Relaxed crystal structures

Rb3InAs2 (Ibam), relaxed in r2SCAN+rVV10:
{"group": "Ibam", "cell": {"a": 8.077, "b": 15.164, "c": 7.057}, "sites": [["In", "4a", 0, 0, 0.25], ["Rb", "4b", 0.5, 0, 0.25], ["Rb", "8j", 0.2874, 0.3214, 0], ["As", "8j", 0.1842, 0.0964, 0]]}

Cs3InAs2 (Pbca), relaxed in r2SCAN+rVV10:
{"group": "Pbca", "cell": {"a": 11.019, "b": 8.39, "c": 21.396}, "sites": [["In", "8c", 0.0085, 0.1116, 0.0659], ["As", "8c", 0.0514, 0.2476, 0.1687], ["As", "8c", 0.9253, 0.8202, 0.0507], ["Cs", "8c", 0.1129, 0.7853, 0.188], ["Cs", "8c", 0.7153, 0.0348, 0.1632], ["Cs", "8c", 0.3333, 0.0103, 0.0397]]}

Cs2In2As3 (C2/m), relaxed in r2SCAN:
{"group": "C2/m", "cell": {"a": 18.416, "b": 6.564, "c": 8.411, "beta": 85.96}, "sites": [["In", "8j", 0.3377, 0.2526, 0.9111], ["As", "4i", 0.2234, 0, 0.8435], ["As", "4i", 0.435, 0, 0.057], ["As", "4i", 0.14, 0, 0.3321], ["Cs", "4i", 0.0439, 0, 0.7449], ["Cs", "4i", 0.3259, 0, 0.4499]]}

K2In2As3 (C2/m), relaxed in r2SCAN:
{"group": "C2/m", "cell": {"a": 17.651, "b": 6.47, "c": 7.921, "beta": 87.09}, "sites": [["In", "8j", 0.3405, 0.252, 0.9142], ["As", "4i", 0.2223, 0, 0.8268], ["As", "4i", 0.4378, 0, 0.0787], ["As", "4i", 0.1319, 0, 0.342], ["K", "4i", 0.046, 0, 0.7344], ["K", "4i", 0.3163, 0, 0.4407]]}

Cs3InAs2 (P21/c), relaxed in r2SCAN+rVV10:
{"group": "P2_1/c", "cell": {"a": 10.446, "b": 11.399, "c": 8.281, "beta": 93.4}, "sites": [["In", "4e", 0.1373, 0.0119, 0.1199], ["As", "4e", 0.3431, 0.07, 0.2747], ["As", "4e", 0.1035, 0.9261, 0.8263], ["Cs", "4e", 0.3813, 0.1096, 0.811], ["Cs", "4e", 0.3317, 0.6919, 0.0319], ["Cs", "4e", 0.0775, 0.3299, 0.0211]]}

Cs3In2As3 (Cmme), relaxed in r2SCAN:
{"group": "Cmme", "cell": {"a": 6.847, "b": 22.097, "c": 8.476}, "sites": [["Cs", "4g", 0, 0.25, 0.3821], ["Cs", "8m", 0, 0.0592, 0.7438], ["In", "8j", 0.25, 0.1737, 0], ["As", "4g", 0, 0.25, 0.8254], ["As", "8m", 0, 0.1097, 0.1721]]}

Cs3In2As3 (C2/m), relaxed in r2SCAN+rVV10:
{"group": "C2/m", "cell": {"a": 17.597, "b": 6.755, "c": 10.782, "beta": 111.59}, "sites": [["In", "8j", 0.3198, 0.2501, 0.1575], ["As", "4i", 0.1824, 0, 0.0556], ["As", "4i", 0.4435, 0, 0.2339], ["As", "4i", 0.1819, 0, 0.6545], ["Cs", "4i", 0.3877, 0, 0.8832], ["Cs", "4i", 0.3464, 0, 0.4851], ["Cs", "4i", 0.9729, 0, 0.7048]]}

Cs6In3As5 (Cmce), relaxed in r2SCAN+rVV10:
{"group": "Cmce", "cell": {"a": 34.444, "b": 7.434, "c": 16.243}, "sites": [["In", "8d", 0.4485, 0, 0], ["In", "8d", 0.3479, 0, 0], ["In", "8d", 0.2435, 0, 0], ["As", "8f", 0, 0.3186, 0.096], ["As", "16g", 0.1038, 0.6637, 0.1033], ["As", "16g", 0.2065, 0.28, 0.0836], ["Cs", "8f", 0, 0.7614, 0.1783], ["Cs", "16g", 0.1058, 0.2054, 0.1708], ["Cs", "16g", 0.197, 0.7714, 0.1733], ["Cs", "8d", 0.0567, 0, 0]]}

Rb6In3As5 (Cmce), relaxed in r2SCAN+rVV10:
{"group": "Cmce", "cell": {"a": 33.968, "b": 7.185, "c": 15.568}, "sites": [["In", "8d", 0.4485, 0, 0], ["In", "8d", 0.3478, 0, 0], ["In", "8d", 0.2432, 0, 0], ["As", "8f", 0, 0.3014, 0.0969], ["As", "16g", 0.104, 0.6688, 0.1091], ["As", "16g", 0.2062, 0.2777, 0.0907], ["Rb", "8f", 0, 0.7538, 0.177], ["Rb", "16g", 0.1054, 0.2037, 0.1681], ["Rb", "16g", 0.1971, 0.7712, 0.173], ["Rb", "8d", 0.0593, 0, 0]]}

Cs9In5As8 (Ccce), relaxed in r2SCAN+rVV10:
{"group": "Ccce", "origin": 1, "cell": {"a": 27.422, "b": 16.231, "c": 7.221}, "sites": [["In", "4a", 0, 0, 0], ["In", "8e", 0.1268, 0, 0], ["In", "8e", 0.2583, 0, 0], ["As", "16i", 0.0657, 0.1013, 0.1716], ["As", "16i", 0.1951, 0.0854, 0.7796], ["Cs", "4b", 0, 0, 0.5], ["Cs", "16i", 0.0676, 0.1699, 0.6984], ["Cs", "16i", 0.1829, 0.1739, 0.2732]]}

Rb9In5As8 (Ccce), relaxed in r2SCAN+rVV10:
{"group": "Ccce", "origin": 1, "cell": {"a": 27.071, "b": 15.487, "c": 7.028}, "sites": [["In", "4a", 0, 0, 0], ["In", "8e", 0.1267, 0, 0], ["In", "8e", 0.2585, 0, 0], ["As", "16i", 0.0657, 0.1057, 0.1813], ["As", "16i", 0.1948, 0.0924, 0.7787], ["Rb", "4b", 0, 0, 0.5], ["Rb", "16i", 0.0667, 0.1664, 0.7012], ["Rb", "16i", 0.1829, 0.1732, 0.2732]]}

Rb9In4As7 (P-1), relaxed in r2SCAN:
{"group": "P-1", "cell": {"a": 7.487, "b": 9.284, "c": 22.285, "alpha": 87.34, "beta": 89.73, "gamma": 66.55}, "sites": [["In", "2i", 0.962, 0.0762, 0.0732], ["In", "2i", 0.8901, 0.2238, 0.2199], ["In", "2i", 0.8147, 0.3675, 0.361], ["In", "2i", 0.7423, 0.5143, 0.5092], ["As", "2i", 0.0942, 0.1734, 0.9707], ["As", "2i", 0.6521, 0.3149, 0.1214], ["As", "2i", 0.8006, 0.0131, 0.8254], ["As", "2i", 0.9271, 0.482, 0.263], ["As", "2i", 0.2214, 0.8885, 0.6768], ["As", "2i", 0.4837, 0.5927, 0.4145], ["As", "2i", 0.9274, 0.7108, 0.5372], ["Rb", "2i", 0.4609, 0.0791, 0.0715], ["Rb", "2i", 0.3818, 0.2405, 0.2337], ["Rb", "2i", 0.6035, 0.3049, 0.9447], ["Rb", "2i", 0.0159, 0.4494, 0.0966], ["Rb", "2i", 0.1791, 0.1412, 0.8052], ["Rb", "2i", 0.4299, 0.6057, 0.2461], ["Rb", "2i", 0.7269, 0.9927, 0.6532], ["Rb", "2i", 0.9292, 0.7133, 0.376], ["Rb", "2i", 0.3083, 0.873, 0.5277]]}

Rb9In4As7 (P-1), relaxed in r2SCAN+rVV10:
{"group": "P-1", "cell": {"a": 7.385, "b": 9.208, "c": 22.104, "alpha": 87.31, "beta": 89.69, "gamma": 66.6}, "sites": [["In", "2i", 0.962, 0.0758, 0.0732], ["In", "2i", 0.8895, 0.2233, 0.2199], ["In", "2i", 0.8152, 0.3668, 0.3612], ["In", "2i", 0.7423, 0.5139, 0.5093], ["As", "2i", 0.0924, 0.1767, 0.9703], ["As", "2i", 0.6492, 0.317, 0.1209], ["As", "2i", 0.7984, 0.0164, 0.8249], ["As", "2i", 0.9263, 0.4838, 0.2625], ["As", "2i", 0.2223, 0.8906, 0.6764], ["As", "2i", 0.4819, 0.5949, 0.4137], ["As", "2i", 0.9241, 0.7137, 0.5372], ["Rb", "2i", 0.4611, 0.0781, 0.0712], ["Rb", "2i", 0.3814, 0.2392, 0.2337], ["Rb", "2i", 0.5958, 0.3046, 0.9453], ["Rb", "2i", 0.024, 0.4474, 0.097], ["Rb", "2i", 0.1863, 0.141, 0.8057], ["Rb", "2i", 0.4226, 0.6034, 0.2465], ["Rb", "2i", 0.7211, 0.9951, 0.6537], ["Rb", "2i", 0.9283, 0.7142, 0.3759], ["Rb", "2i", 0.3098, 0.8749, 0.5271]]}

Rb9In4As7 (Cmce), relaxed in r2SCAN+rVV10:
{"group": "Cmce", "cell": {"a": 48.062, "b": 7.389, "c": 15.5}, "sites": [["In", "8d", 0.4631, 0, 0], ["In", "8d", 0.3897, 0, 0], ["In", "8d", 0.3186, 0, 0], ["In", "8d", 0.2451, 0, 0], ["As", "8f", 0, 0.6818, 0.102], ["As", "16g", 0.0742, 0.3086, 0.0983], ["As", "16g", 0.1472, 0.6699, 0.1077], ["As", "16g", 0.2193, 0.2788, 0.0897], ["Rb", "8d", 0.0367, 0, 0], ["Rb", "8d", 0.1157, 0, 0], ["Rb", "8f", 0, 0.2474, 0.1767], ["Rb", "16g", 0.0743, 0.7457, 0.1772], ["Rb", "16g", 0.1478, 0.2157, 0.1678], ["Rb", "16g", 0.2126, 0.7715, 0.1728]]}

Rb9In4As7 (P-1), relaxed in r2SCAN+rVV10:
{"group": "P-1", "cell": {"a": 7.399, "b": 9.181, "c": 48.191, "alpha": 68.37, "beta": 89.82, "gamma": 67.04}, "sites": [["In", "2i", -0.0031, 0.0001, 0.0369], ["In", "2i", -0.0051, 0.0005, 0.1109], ["In", "2i", -0.0104, 0.0027, 0.1843], ["In", "2i", -0.0124, 0.0032, 0.2575], ["In", "2i", -0.0176, 0.0061, 0.328], ["In", "2i", -0.0152, 0.006, 0.4016], ["In", "2i", 0.4934, -0.0042, 0.3918], ["In", "2i", 0.4977, -0.0036, 0.4649], ["As", "2i", 0.0862, 0.2016, 0.986], ["As", "2i", 0.7132, 0.2006, 0.0598], ["As", "2i", 0.722, 0.2001, 0.9119], ["As", "2i", 0.0751, 0.2052, 0.1333], ["As", "2i", 0.0918, 0.202, 0.838], ["As", "2i", 0.7017, 0.1975, 0.2078], ["As", "2i", 0.7242, 0.1928, 0.7645], ["As", "2i", 0.0492, 0.2201, 0.2787], ["As", "2i", 0.0768, 0.2136, 0.6905], ["As", "2i", 0.6785, 0.1848, 0.3537], ["As", "2i", 0.7069, 0.1749, 0.6216], ["As", "2i", 0.1857, 0.1756, 0.4154], ["As", "2i", 0.2006, 0.1821, 0.5602], ["As", "2i", 0.5651, 0.2107, 0.4846], ["Rb", "2i", 0.4993, -0.002, 0.037], ["Rb", "2i", 0.4928, 0.0014, 0.1111], ["Rb", "2i", 0.4888, 0.0037, 0.1839], ["Rb", "2i", 0.4864, 0.0077, 0.2638], ["Rb", "2i", 0.5779, 0.3549, 0.9741], ["Rb", "2i", 0.0709, 0.3543, 0.0479], ["Rb", "2i", 0.0802, 0.3525, 0.9001], ["Rb", "2i", 0.5678, 0.3569, 0.1215], ["Rb", "2i", 0.5829, 0.3566, 0.8256], ["Rb", "2i", 0.0632, 0.3524, 0.196], ["Rb", "2i", 0.1006, 0.3364, 0.7551], ["Rb", "2i", 0.538, 0.3566, 0.2708], ["Rb", "2i", 0.5642, 0.336, 0.6798], ["Rb", "2i", 0.1036, 0.3396, 0.3351], ["Rb", "2i", 0.0743, 0.3567, 0.6143], ["Rb", "2i", 0.5584, 0.3541, 0.4095], ["Rb", "2i", 0.6294, 0.338, 0.5414], ["Rb", "2i", 0.0362, 0.2559, 0.4826]]}
